Relaxed surfaces of Mg3Hg2Se5 (C2)

Miller indices refer to the conventional cell with roughly a = 13.5 Å, b = 6.0 Å, c = 9.5 Å, beta = 135.0°. A slab's termination, or an adsorbate's site, needn't be the most stable one. Unless it was free, the lattice is the bulk crystal's, which may come from another functional.

A (42-1) slab (10 Hg, 15 Mg and 25 Se atoms), relaxed in r2SCAN with the first 10 atoms held:
50
Lattice="7.4129 0 0 2.5433 17.4092 0 0 0 22.9954" pbc="T T F"
Se 6.263 9.514 11.439
Se 8.676 16.502 11.421
Hg 1.259 3.494 11.509
Se 1.258 6.177 11.498
Mg 6.217 6.941 11.517
Hg 3.741 10.418 11.487
Mg 8.704 13.931 11.516
Mg 6.256 17.384 11.487
Se 3.762 2.541 11.574
Se 3.722 13.093 11.568
Se 3.695 2.614 6.981
Se 3.842 13.065 6.991
Se 1.432 6.115 7.149
Se 6.276 9.744 7.138
Se 8.804 16.722 7.142
Mg 3.995 0.23 7.706
Mg 1.542 3.679 7.715
Mg 4.027 10.663 7.735
Hg 9.055 14.233 7.741
Hg 6.622 7.262 7.772
Hg 4.815 3.424 9.213
Se 7.395 2.566 9.344
Mg 2.497 6.938 9.322
Se 2.431 9.524 9.308
Mg 7.438 10.448 9.299
Hg 4.924 13.859 9.251
Mg 2.544 17.401 9.333
Se 4.99 16.582 9.389
Se 4.926 6.102 9.453
Se 7.478 13.008 9.464
Se 5.036 16.46 13.549
Se 4.932 6.054 13.551
Se 7.459 13.103 13.614
Se 7.345 2.557 13.663
Mg 4.947 3.48 13.701
Mg 2.501 6.908 13.675
Se 2.49 9.482 13.674
Mg 5.01 13.894 13.706
Hg 9.876 17.242 13.746
Hg 7.347 10.397 13.762
Hg 4.084 0.265 15.276
Mg 1.537 3.638 15.256
Hg 6.604 7.181 15.275
Mg 4.042 10.649 15.272
Mg 9.04 14.098 15.308
Se 1.439 6.074 15.85
Se 3.843 13.072 15.814
Se 3.798 2.751 15.873
Se 6.231 9.641 16.022
Se 8.819 16.501 16.04

A (22-3) slab (10 Hg, 15 Mg and 25 Se atoms), relaxed in r2SCAN with the first 10 atoms held:
50
Lattice="7.371 0 0 2.3678 17.4424 0 0 0 23.0251" pbc="T T F"
Se 8.474 16.512 11.437
Se 3.761 2.562 11.508
Hg 1.233 3.461 11.525
Se 1.267 6.141 11.513
Hg 6.089 6.954 11.498
Mg 3.613 10.435 11.512
Se 3.546 13.005 11.521
Mg 8.519 13.944 11.53
Mg 6.072 17.43 11.519
Se 6.051 9.631 11.588
Se 6.111 9.595 7.023
Se 3.627 13.053 6.977
Se 3.819 2.72 7.101
Se 8.708 16.562 7.122
Se 1.254 6.272 7.158
Mg 6.379 7.205 7.735
Mg 3.943 10.672 7.688
Mg 8.838 14.127 7.69
Hg 4.109 0.238 7.776
Hg 1.567 3.781 7.776
Hg 4.723 13.888 9.216
Mg 4.868 3.463 9.329
Se 4.805 6.042 9.315
Mg 2.402 6.987 9.323
Hg 7.233 10.408 9.258
Mg 2.364 17.4 9.312
Se 7.266 2.534 9.392
Se 2.453 9.562 9.394
Se 7.313 13.096 9.412
Se 4.785 16.568 9.468
Se 4.795 6.005 13.64
Se 2.339 9.519 13.557
Se 7.344 13.038 13.633
Se 4.856 16.586 13.627
Se 7.292 2.586 13.699
Mg 4.867 3.431 13.71
Mg 2.406 6.946 13.728
Mg 7.315 10.461 13.714
Hg 4.754 13.901 13.776
Hg 9.613 17.317 13.767
Mg 1.539 3.646 15.31
Hg 6.513 7.196 15.256
Hg 3.965 10.685 15.26
Mg 8.82 14.142 15.348
Mg 4.001 0.191 15.357
Se 3.746 2.619 15.848
Se 1.376 6.082 15.894
Se 6.248 9.681 15.922
Se 8.528 16.534 16.037
Se 3.654 13.145 16.056
